Relaxed point defects in MgSi23 (Pm-3n)

Each is one defect in a periodic cell, named by the atoms that it adds and removes. Nearby atoms may have rearranged, and its site needn't be the most stable one. Unless it was free, the lattice is the bulk crystal's, which may come from another functional.

Sb in place of one Mg atom (MgSbSi46), relaxed in r2SCAN:
48
Lattice="10.193 0 0 0 10.193 0 0 0 10.193" pbc="T T T"
Sb 0 0 0
Si 3.14 1.193 0
Si 7.053 1.193 0
Si 5.097 2.535 0
Si 5.097 7.658 0
Si 3.14 9 0
Si 7.053 9 0
Si 0 3.14 1.193
Si 0 7.053 1.193
Si 1.861 1.861 1.861
Si 8.332 1.861 1.861
Si 5.097 3.905 1.948
Si 5.097 6.288 1.948
Si 1.861 8.332 1.861
Si 8.332 8.332 1.861
Si 0 5.097 2.535
Si 1.193 0 3.14
Si 9 0 3.14
Si 3.233 3.233 3.233
Si 6.96 3.233 3.233
Si 3.233 6.96 3.233
Si 6.96 6.96 3.233
Si 1.948 5.097 3.905
Si 8.245 5.097 3.905
Si 2.535 0 5.097
Si 7.658 0 5.097
Si 3.905 1.948 5.097
Si 6.288 1.948 5.097
Mg 5.097 5.097 5.097
Si 3.905 8.245 5.097
Si 6.288 8.245 5.097
Si 1.948 5.097 6.288
Si 8.245 5.097 6.288
Si 3.233 3.233 6.96
Si 6.96 3.233 6.96
Si 3.233 6.96 6.96
Si 6.96 6.96 6.96
Si 1.193 0 7.053
Si 9 0 7.053
Si 0 5.097 7.658
Si 5.097 3.905 8.245
Si 5.097 6.288 8.245
Si 1.861 1.861 8.332
Si 8.332 1.861 8.332
Si 1.861 8.332 8.332
Si 8.332 8.332 8.332
Si 0 3.14 9
Si 0 7.053 9

Sb in place of one Si atom (Mg2SbSi45), relaxed in r2SCAN:
48
Lattice="10.193 0 0 0 10.193 0 0 0 10.193" pbc="T T T"
Mg 10.146 0 0
Si 3.155 1.192 0
Si 7.047 1.19 0
Si 5.102 2.546 0
Si 5.102 7.647 0
Si 3.155 9.001 0
Si 7.047 9.003 0
Si 10.184 3.152 1.189
Si 10.184 7.041 1.189
Si 1.871 1.897 1.832
Si 1.871 8.296 1.832
Si 8.318 1.879 1.852
Si 5.105 3.907 1.944
Si 5.105 6.286 1.944
Si 8.318 8.314 1.852
Si 10.188 5.097 2.551
Si 1.098 0 2.949
Si 8.947 0 3.107
Si 6.972 3.245 3.217
Si 3.226 3.264 3.199
Si 3.226 6.929 3.199
Si 6.972 6.948 3.217
Si 1.942 5.097 3.904
Si 8.242 5.097 3.906
Sb 2.548 0 5.097
Si 7.645 0 5.097
Si 6.342 1.99 5.097
Si 3.998 2.148 5.097
Mg 5.144 5.097 5.097
Si 3.998 8.045 5.097
Si 6.342 8.203 5.097
Si 1.942 5.097 6.289
Si 8.242 5.097 6.287
Si 6.972 3.245 6.976
Si 3.226 3.264 6.994
Si 3.226 6.929 6.994
Si 6.972 6.948 6.976
Si 8.947 0 7.087
Si 1.098 0 7.244
Si 10.188 5.097 7.642
Si 5.105 3.907 8.249
Si 5.105 6.286 8.249
Si 8.318 1.879 8.341
Si 8.318 8.314 8.341
Si 1.871 1.897 8.361
Si 1.871 8.296 8.361
Si 10.184 3.152 9.004
Si 10.184 7.041 9.004

Ga in place of one Mg atom (GaMgSi46), relaxed in r2SCAN:
48
Lattice="10.193 0 0 0 10.193 0 0 0 10.193" pbc="T T T"
Ga 0 0 0
Si 3.141 1.194 0
Si 7.052 1.194 0
Si 5.097 2.546 0
Si 5.097 7.647 0
Si 3.141 8.999 0
Si 7.052 8.999 0
Si 0 3.141 1.194
Si 0 7.052 1.194
Si 1.867 1.867 1.867
Si 8.326 1.867 1.867
Si 1.867 8.326 1.867
Si 8.326 8.326 1.867
Si 5.097 3.905 1.958
Si 5.097 6.288 1.958
Si 0 5.097 2.546
Si 1.194 0 3.141
Si 8.999 0 3.141
Si 3.23 3.23 3.23
Si 6.963 3.23 3.23
Si 3.23 6.963 3.23
Si 6.963 6.963 3.23
Si 1.958 5.097 3.905
Si 8.235 5.097 3.905
Si 2.546 0 5.097
Si 7.647 0 5.097
Si 3.905 1.958 5.097
Si 6.288 1.958 5.097
Mg 5.097 5.097 5.097
Si 3.905 8.235 5.097
Si 6.288 8.235 5.097
Si 1.958 5.097 6.288
Si 8.235 5.097 6.288
Si 3.23 3.23 6.963
Si 6.963 3.23 6.963
Si 3.23 6.963 6.963
Si 6.963 6.963 6.963
Si 1.194 0 7.052
Si 8.999 0 7.052
Si 0 5.097 7.647
Si 5.097 3.905 8.235
Si 5.097 6.288 8.235
Si 1.867 1.867 8.326
Si 8.326 1.867 8.326
Si 1.867 8.326 8.326
Si 8.326 8.326 8.326
Si 0 3.141 8.999
Si 0 7.052 8.999

Ga in place of one Si atom (GaMg2Si45), relaxed in r2SCAN:
48
Lattice="10.193 0 0 0 10.193 0 0 0 10.193" pbc="T T T"
Mg 0.135 0 0
Si 3.139 1.194 0
Si 7.043 1.192 0
Si 5.093 2.547 0
Si 5.093 7.646 0
Si 3.139 8.999 0
Si 7.043 9.001 0
Si 10.19 3.147 1.189
Si 10.19 7.046 1.189
Si 1.856 1.864 1.865
Si 8.321 1.869 1.856
Si 5.1 3.908 1.95
Si 5.1 6.285 1.95
Si 1.856 8.329 1.865
Si 8.321 8.324 1.856
Si 0.004 5.097 2.55
Si 1.156 0 3.122
Si 8.985 0 3.124
Si 3.24 3.232 3.233
Si 6.968 3.241 3.227
Si 3.24 6.961 3.233
Si 6.968 6.952 3.227
Si 1.958 5.097 3.902
Si 8.247 5.097 3.905
Ga 2.548 0 5.097
Si 7.645 0 5.097
Si 3.94 1.974 5.097
Si 6.305 1.972 5.097
Mg 4.961 5.097 5.097
Si 3.94 8.219 5.097
Si 6.305 8.221 5.097
Si 1.958 5.097 6.291
Si 8.247 5.097 6.288
Si 3.24 3.232 6.96
Si 6.968 3.241 6.966
Si 3.24 6.961 6.96
Si 6.968 6.952 6.966
Si 1.156 0 7.071
Si 8.985 0 7.069
Si 0.004 5.097 7.643
Si 5.1 3.908 8.244
Si 5.1 6.285 8.244
Si 1.856 1.864 8.328
Si 8.321 1.869 8.337
Si 1.856 8.329 8.328
Si 8.321 8.324 8.337
Si 10.19 3.147 9.005
Si 10.19 7.046 9.005

P in place of one Mg atom (MgPSi46), relaxed in r2SCAN:
48
Lattice="10.193 0 0 0 10.193 0 0 0 10.193" pbc="T T T"
P 0.717 0.458 0.003
Si 3.187 1.146 0.002
Si 7.066 1.193 0.002
Si 5.126 2.562 0.002
Si 5.12 7.646 0.002
Si 3.139 8.982 0.002
Si 7.062 9 0.002
Si 10.18 3.163 1.194
Si 10.192 7.076 1.193
Si 1.794 1.798 1.816
Si 8.338 1.866 1.863
Si 1.864 8.338 1.86
Si 8.324 8.332 1.871
Si 5.105 3.905 1.966
Si 5.098 6.285 1.952
Si 10.175 5.123 2.533
Si 9.005 -0.001 3.138
Si 3.232 3.225 3.225
Si 6.975 3.214 3.226
Si 3.215 6.958 3.22
Si 6.966 6.968 3.225
Si 1.197 10.173 3.165
Si 1.933 5.089 3.9
Si 8.234 5.097 3.906
Si 7.665 0 5.098
Si 3.898 1.946 5.099
Si 6.288 1.948 5.098
Mg 4.703 4.943 5.1
Si 3.907 8.219 5.098
Si 6.293 8.24 5.098
Si 2.547 10.177 5.098
Si 1.933 5.088 6.296
Si 8.234 5.097 6.291
Si 3.231 3.224 6.972
Si 6.974 3.214 6.97
Si 3.214 6.958 6.977
Si 6.966 6.968 6.971
Si 1.197 10.173 7.032
Si 9.005 -0.001 7.058
Si 10.175 5.123 7.664
Si 5.105 3.905 8.231
Si 5.098 6.285 8.244
Si 8.338 1.866 8.333
Si 1.864 8.338 8.337
Si 8.324 8.331 8.325
Si 1.794 1.798 8.381
Si 10.18 3.164 9.003
Si 10.192 7.076 9.004

P in place of one Si atom (Mg2PSi45), relaxed in r2SCAN:
48
Lattice="10.193 0 0 0 10.193 0 0 0 10.193" pbc="T T T"
Si 3.109 1.206 0.021
Si 7.05 1.189 0.002
Si 5.086 2.55 0.013
Si 5.096 7.653 0.005
Si 3.13 9.007 0.005
Si 7.06 8.998 0.003
Si 0.021 3.109 1.206
Si 0.002 7.05 1.189
P 1.878 1.878 1.878
Si 8.332 1.858 1.863
Si 1.863 8.332 1.858
Si 8.336 8.324 1.868
Si 5.097 3.909 1.963
Si 5.095 6.294 1.962
Si 0.013 5.086 2.55
Si 1.206 0.021 3.109
Si 9.007 0.005 3.13
Si 3.238 3.238 3.238
Si 6.964 3.231 3.228
Si 3.228 6.964 3.231
Si 6.967 6.961 3.232
Si 1.963 5.097 3.909
Si 8.238 5.092 3.902
Si 2.55 0.013 5.086
Si 7.653 0.005 5.096
Si 3.909 1.963 5.097
Si 6.294 1.962 5.095
Mg 5.117 5.117 5.117
Si 3.902 8.238 5.092
Si 6.293 8.239 5.094
Si 1.962 5.095 6.294
Si 8.239 5.094 6.293
Si 1.189 0.002 7.05
Si 3.231 3.228 6.964
Si 6.961 3.232 6.967
Si 3.232 6.967 6.961
Si 6.958 6.958 6.958
Si 8.998 0.003 7.06
Si 0.005 5.096 7.653
Si 5.092 3.902 8.238
Si 5.094 6.293 8.239
Si 1.858 1.863 8.332
Si 8.324 1.868 8.336
Si 1.868 8.336 8.324
Si 8.325 8.325 8.325
Si 0.005 3.13 9.007
Si 0.003 7.06 8.998
Mg 10.112 10.112 10.112

Al in place of one Mg atom (AlMgSi46), relaxed in r2SCAN:
48
Lattice="10.193 0 0 0 10.193 0 0 0 10.193" pbc="T T T"
Al 0.512 0.004 0.002
Si 3.142 1.2 0.002
Si 7.051 1.195 0.002
Si 5.105 2.556 0.002
Si 5.105 7.643 0.002
Si 3.142 8.999 0.002
Si 7.051 9.003 0.002
Si 10.179 3.142 1.194
Si 10.179 7.057 1.194
Si 1.854 1.871 1.871
Si 8.319 1.868 1.867
Si 1.854 8.328 1.871
Si 8.319 8.331 1.867
Si 5.092 3.909 1.964
Si 5.092 6.29 1.964
Si 10.187 5.099 2.546
Si 1.185 0.003 3.146
Si 8.992 0.003 3.138
Si 3.227 3.236 3.237
Si 6.961 3.229 3.229
Si 3.227 6.963 3.237
Si 6.961 6.969 3.229
Si 1.95 5.099 3.907
Si 8.228 5.099 3.905
Si 2.548 0.003 5.098
Si 7.648 0.003 5.098
Si 3.903 1.961 5.098
Si 6.287 1.961 5.098
Mg 5.07 5.1 5.098
Si 3.904 8.238 5.098
Si 6.287 8.238 5.098
Si 1.95 5.099 6.29
Si 8.228 5.099 6.292
Si 3.227 3.236 6.96
Si 6.961 3.229 6.968
Si 3.227 6.963 6.96
Si 6.961 6.969 6.968
Si 1.185 0.003 7.05
Si 8.992 0.003 7.059
Si 10.187 5.099 7.651
Si 5.092 3.908 8.233
Si 5.092 6.29 8.233
Si 1.853 1.871 8.326
Si 8.319 1.868 8.33
Si 1.854 8.328 8.325
Si 8.319 8.331 8.329
Si 10.179 3.142 9.003
Si 10.179 7.057 9.003

Al in place of one Si atom (AlMg2Si45), relaxed in r2SCAN:
48
Lattice="10.193 0 0 0 10.193 0 0 0 10.193" pbc="T T T"
Mg 0.141 0 0
Si 3.139 1.194 0
Si 7.037 1.192 0
Si 5.09 2.547 0
Si 5.09 7.646 0
Si 3.139 8.999 0
Si 7.037 9.001 0
Si 10.188 3.149 1.187
Si 10.188 7.044 1.187
Si 8.317 1.873 1.85
Si 8.317 8.32 1.85
Si 1.855 1.866 1.862
Si 5.102 3.909 1.948
Si 5.102 6.284 1.948
Si 1.855 8.327 1.862
Si 0.006 5.097 2.549
Si 1.128 0 3.095
Si 8.967 0 3.114
Si 3.241 3.234 3.23
Si 6.973 3.247 3.224
Si 6.973 6.946 3.224
Si 3.241 6.959 3.23
Si 1.957 5.097 3.903
Si 8.253 5.097 3.905
Al 2.548 0 5.097
Si 7.645 0 5.097
Si 3.969 2.001 5.097
Si 6.322 1.982 5.097
Mg 4.956 5.097 5.097
Si 3.969 8.192 5.097
Si 6.322 8.211 5.097
Si 1.957 5.097 6.29
Si 8.253 5.097 6.288
Si 3.241 3.234 6.963
Si 6.973 3.247 6.969
Si 6.973 6.946 6.969
Si 3.241 6.959 6.963
Si 1.128 0 7.098
Si 8.967 0 7.079
Si 0.006 5.097 7.644
Si 5.102 3.909 8.245
Si 5.102 6.284 8.245
Si 1.855 1.866 8.331
Si 8.317 1.873 8.343
Si 1.855 8.327 8.331
Si 8.317 8.32 8.343
Si 10.188 3.149 9.006
Si 10.188 7.044 9.006

Bi in place of one Mg atom (BiMgSi46), relaxed in r2SCAN:
48
Lattice="10.193 0 0 0 10.193 0 0 0 10.193" pbc="T T T"
Bi 0.005 0.003 0.002
Si 3.148 1.198 0.002
Si 7.056 1.198 0.002
Si 5.102 2.543 0.002
Si 5.102 7.656 0.002
Si 3.148 9.001 0.002
Si 7.056 9.001 0.002
Si 0.005 3.146 1.197
Si 0.005 7.053 1.197
Si 1.873 1.871 1.87
Si 8.33 1.871 1.87
Si 1.873 8.328 1.87
Si 8.33 8.328 1.87
Si 5.102 3.909 1.951
Si 5.102 6.291 1.951
Si 0.005 5.1 2.542
Si 1.201 0.003 3.145
Si 9.003 0.003 3.145
Si 3.242 3.239 3.238
Si 6.962 3.239 3.238
Si 3.242 6.96 3.238
Si 6.962 6.96 3.238
Si 1.955 5.1 3.908
Si 8.249 5.1 3.908
Si 2.545 0.003 5.098
Si 7.658 0.003 5.098
Si 3.911 1.952 5.098
Si 6.293 1.952 5.098
Mg 5.097 5.096 5.096
Si 3.911 8.247 5.098
Si 6.293 8.247 5.099
Si 1.955 5.1 6.289
Si 8.249 5.1 6.289
Si 3.242 3.239 6.959
Si 6.962 3.239 6.959
Si 3.242 6.96 6.959
Si 6.962 6.96 6.959
Si 1.201 0.003 7.052
Si 9.003 0.003 7.052
Si 0.005 5.1 7.655
Si 5.102 3.909 8.246
Si 5.102 6.29 8.246
Si 1.873 1.871 8.327
Si 8.33 1.871 8.327
Si 1.873 8.328 8.327
Si 8.33 8.328 8.327
Si 0.005 3.146 9
Si 0.005 7.053 9

Bi in place of one Si atom (BiMg2Si45), relaxed in r2SCAN:
48
Lattice="10.193 0 0 0 10.193 0 0 0 10.193" pbc="T T T"
Mg 10.144 0.003 0.001
Si 3.163 1.196 0.002
Si 7.046 1.192 0.001
Si 5.106 2.547 0.002
Si 5.105 7.651 0.002
Si 3.162 9.004 0.002
Si 7.046 9.006 0.001
Si 10.187 3.162 1.189
Si 10.186 7.037 1.189
Si 1.876 1.909 1.827
Si 8.318 1.888 1.846
Si 1.875 8.29 1.827
Si 8.317 8.31 1.847
Si 5.114 3.912 1.94
Si 5.114 6.287 1.94
Si 0.002 5.099 2.555
Si 1.064 0.003 2.892
Si 8.933 0.003 3.094
Si 3.231 3.275 3.191
Si 6.983 3.253 3.213
Si 3.231 6.925 3.192
Si 6.983 6.945 3.213
Si 1.945 5.1 3.906
Si 8.254 5.099 3.908
Bi 2.556 0.005 5.102
Si 7.652 0.002 5.098
Si 6.369 2.005 5.098
Si 4.047 2.219 5.098
Mg 5.148 5.1 5.1
Si 4.045 7.984 5.098
Si 6.368 8.193 5.098
Si 1.944 5.1 6.291
Si 8.253 5.099 6.287
Si 3.231 3.275 7.005
Si 6.983 3.253 6.983
Si 3.231 6.925 7.004
Si 6.982 6.945 6.983
Si 8.932 0.003 7.102
Si 1.061 0.003 7.312
Si 0 5.099 7.641
Si 8.318 1.888 8.35
Si 5.113 3.912 8.257
Si 5.113 6.287 8.256
Si 8.317 8.31 8.349
Si 1.876 1.91 8.37
Si 1.875 8.289 8.371
Si 10.187 3.162 9.007
Si 10.186 7.036 9.007

As in place of one Mg atom (AsMgSi46), relaxed in r2SCAN:
48
Lattice="10.193 0 0 0 10.193 0 0 0 10.193" pbc="T T T"
As 0.34 0.106 0.002
Si 3.175 1.191 0.002
Si 7.082 1.195 0.002
Si 5.133 2.541 0.002
Si 5.128 7.661 0.002
Si 3.165 9.005 0.002
Si 7.08 9.005 0.002
Si 0.001 3.143 1.193
Si 0.005 7.067 1.193
Si 1.84 1.827 1.827
Si 1.857 8.356 1.841
Si 8.344 1.864 1.865
Si 8.341 8.336 1.868
Si 5.109 3.906 1.954
Si 5.109 6.291 1.952
Si 10.184 5.106 2.525
Si 9.013 0.003 3.137
Si 3.23 3.224 3.222
Si 6.976 3.224 3.228
Si 3.23 6.969 3.222
Si 6.977 6.973 3.226
Si 1.203 10.191 3.15
Si 1.938 5.098 3.898
Si 8.244 5.099 3.905
Si 7.675 0.003 5.098
Si 3.911 1.951 5.099
Si 6.299 1.951 5.098
Mg 4.648 5.042 5.094
Si 3.915 8.239 5.098
Si 6.302 8.245 5.098
Si 2.546 10.191 5.099
Si 1.938 5.097 6.298
Si 8.245 5.099 6.291
Si 3.228 3.223 6.976
Si 6.976 3.224 6.969
Si 3.229 6.969 6.975
Si 6.977 6.973 6.97
Si 1.203 10.191 7.047
Si 9.012 0.003 7.059
Si 10.185 5.106 7.673
Si 5.108 3.906 8.242
Si 5.109 6.291 8.244
Si 8.344 1.864 8.332
Si 8.341 8.335 8.329
Si 1.839 1.826 8.371
Si 1.856 8.357 8.357
Si 0.001 3.143 9.006
Si 0.005 7.066 9.005

As in place of one Si atom (AsMg2Si45), relaxed in r2SCAN:
48
Lattice="10.193 0 0 0 10.193 0 0 0 10.193" pbc="T T T"
Si 5.101 2.554 0.007
Si 5.1 7.645 0.001
Si 10.156 3.153 1.184
Si 10.191 7.054 1.186
As 1.882 1.882 1.882
Si 8.322 1.855 1.865
Si 1.865 8.322 1.855
Si 8.33 8.324 1.864
Si 5.115 3.913 1.959
Si 5.099 6.294 1.96
Si 0.007 5.101 2.554
Si 8.992 10.191 3.135
Si 6.968 3.229 3.233
Si 3.233 6.968 3.229
Si 6.965 6.963 3.232
Si 1.184 10.156 3.153
Si 3.291 3.291 3.291
Si 1.959 5.115 3.913
Si 8.234 5.096 3.903
Si 2.554 0.007 5.101
Si 7.645 0.001 5.1
Si 3.913 1.959 5.115
Si 6.294 1.96 5.099
Mg 5.126 5.126 5.126
Si 3.903 8.234 5.096
Si 6.289 8.237 5.095
Si 1.96 5.099 6.294
Si 8.237 5.095 6.289
Si 3.229 3.233 6.968
Si 6.963 3.232 6.965
Si 3.232 6.965 6.963
Si 6.957 6.957 6.957
Si 1.186 10.191 7.054
Si 8.996 10.192 7.058
Si 0.001 5.1 7.645
Si 5.096 3.903 8.234
Si 5.095 6.289 8.237
Si 1.855 1.865 8.322
Si 8.324 1.864 8.33
Si 1.864 8.33 8.324
Si 8.322 8.322 8.322
Si 10.191 3.135 8.992
Si 10.192 7.058 8.996
Mg 10.107 10.107 10.107
Si 3.153 1.184 10.156
Si 7.054 1.186 10.191
Si 3.135 8.992 10.191
Si 7.058 8.996 10.192
